Relaxed crystal structures

Na2WMoO6 (Fm-3m), relaxed in r2SCAN:
{"group": "Fm-3m", "cell": {"a": 7.747}, "sites": [["Na", "8c", 0.25, 0.25, 0.25], ["W", "4a", 0, 0, 0], ["Mo", "4b", 0.5, 0.5, 0.5], ["O", "24e", 0.2486, 0, 0]]}

Sr2TiWO6 (Fm-3m), relaxed in r2SCAN:
{"group": "Fm-3m", "cell": {"a": 7.893}, "sites": [["Sr", "8c", 0.25, 0.25, 0.25], ["W", "4a", 0, 0, 0], ["Ti", "4b", 0.5, 0.5, 0.5], ["O", "24e", 0.2488, 0, 0]]}

Sr2VWO6 (Fm-3m), relaxed in r2SCAN:
{"group": "Fm-3m", "cell": {"a": 7.891}, "sites": [["Sr", "8c", 0.25, 0.25, 0.25], ["W", "4a", 0, 0, 0], ["V", "4b", 0.5, 0.5, 0.5], ["O", "24e", 0.2451, 0, 0]]}

Ba2ZrWO6 (Fm-3m), relaxed in r2SCAN:
{"group": "Fm-3m", "cell": {"a": 8.256}, "sites": [["Ba", "8c", 0.25, 0.25, 0.25], ["W", "4a", 0, 0, 0], ["Zr", "4b", 0.5, 0.5, 0.5], ["O", "24e", 0.2441, 0, 0]]}

CsBaTaWO6 (F-43m), relaxed in r2SCAN:
{"group": "F-43m", "cell": {"a": 8.155}, "sites": [["Cs", "4c", 0.25, 0.25, 0.25], ["Ba", "4d", 0.75, 0.75, 0.75], ["W", "4a", 0, 0, 0], ["Ta", "4b", 0.5, 0.5, 0.5], ["O", "24f", 0.2495, 0, 0]]}

Ag2WMoO6 (Fm-3m), relaxed in r2SCAN:
{"group": "Fm-3m", "cell": {"a": 7.788}, "sites": [["Ag", "8c", 0.25, 0.25, 0.25], ["W", "4a", 0, 0, 0], ["Mo", "4b", 0.5, 0.5, 0.5], ["O", "24e", 0.2484, 0, 0]]}

K2TlW2Mo2O12 (P-4m2), relaxed in r2SCAN:
{"group": "P-4m2", "cell": {"a": 5.517, "c": 7.833}, "sites": [["Tl", "1a", 0, 0, 0], ["K", "1b", 0.5, 0.5, 0], ["K", "1d", 0, 0, 0.5], ["W", "2g", 0, 0.5, 0.2551], ["Mo", "2g", 0, 0.5, 0.7436], ["O", "2g", 0, 0.5, 0.4992], ["O", "2g", 0, 0.5, 0.0022], ["O", "8l", 0.2493, 0.2516, 0.2541]]}

Na2TlW2Mo2O12 (P42/nnm), relaxed in r2SCAN:
{"group": "P4_2/nnm", "origin": 1, "cell": {"a": 7.763, "c": 7.758}, "sites": [["Tl", "2a", 0, 0, 0], ["Na", "4c", 0, 0.5, 0], ["W", "4e", 0.25, 0.25, 0.25], ["Mo", "4f", 0.75, 0.75, 0.75], ["O", "8m", 0.252, 0.252, 0.0011], ["O", "16n", 0.001, 0.2556, 0.2493]]}

Na2TlW2Mo2O12 (P42/nnm), relaxed in PBEsol:
{"group": "P4_2/nnm", "origin": 1, "cell": {"a": 7.75, "c": 7.748}, "sites": [["Tl", "2a", 0, 0, 0], ["Na", "4c", 0, 0.5, 0], ["W", "4e", 0.25, 0.25, 0.25], ["Mo", "4f", 0.75, 0.75, 0.75], ["O", "8m", 0.2518, 0.2518, 0.0007], ["O", "16n", 0.0006, 0.2551, 0.2495]]}

Na2TlW2Mo2O12 (P-4m2), relaxed in r2SCAN:
{"group": "P-4m2", "cell": {"a": 5.484, "c": 7.782}, "sites": [["Tl", "1a", 0, 0, 0], ["Na", "1b", 0.5, 0.5, 0], ["Na", "1d", 0, 0, 0.5], ["W", "2g", 0, 0.5, 0.2557], ["Mo", "2g", 0, 0.5, 0.7437], ["O", "2g", 0, 0.5, 0.4994], ["O", "2g", 0, 0.5, 0.0018], ["O", "8l", 0.2493, 0.2514, 0.2547]]}

Na2TlW2Mo2O12 (Cm), relaxed in r2SCAN:
{"group": "Cm", "cell": {"a": 12.65, "b": 7.29, "c": 7.435, "beta": 125.55}, "sites": [["Na", "4b", 0, 0.2447, 0], ["Tl", "2a", 0.2677, 0, 0.9159], ["W", "2a", 0.7266, 0, 0.4949], ["W", "2a", 0.7446, 0, 0.0105], ["Mo", "4b", 0.4819, 0.2479, 0.5246], ["O", "2a", 0.0482, 0, 0.5993], ["O", "2a", 0.4318, 0, 0.4824], ["O", "2a", 0.6629, 0, 0.2026], ["O", "2a", 0.8107, 0, 0.8482], ["O", "4b", 0.1122, 0.32, 0.4705], ["O", "4b", 0.1208, 0.3074, 0.857], ["O", "4b", 0.3575, 0.3169, 0.5928], ["O", "4b", 0.359, 0.3206, 0.2147]]}

Na2TlW2Mo2O12 (Pmma), relaxed in r2SCAN:
{"group": "Pmma", "cell": {"a": 7.744, "b": 7.757, "c": 7.783}, "sites": [["Na", "2a", 0, 0, 0], ["Na", "2d", 0, 0.5, 0.5], ["Tl", "2b", 0, 0.5, 0], ["W", "4k", 0.25, 0.2445, 0.2567], ["Mo", "4k", 0.25, 0.2442, 0.7448], ["O", "2e", 0.25, 0, 0.2525], ["O", "2e", 0.25, 0, 0.7491], ["O", "2f", 0.25, 0.5, 0.2606], ["O", "2f", 0.25, 0.5, 0.741], ["O", "4k", 0.25, 0.2381, 0.0036], ["O", "4k", 0.25, 0.2511, 0.4988], ["O", "8l", 0.0018, 0.246, 0.2543]]}
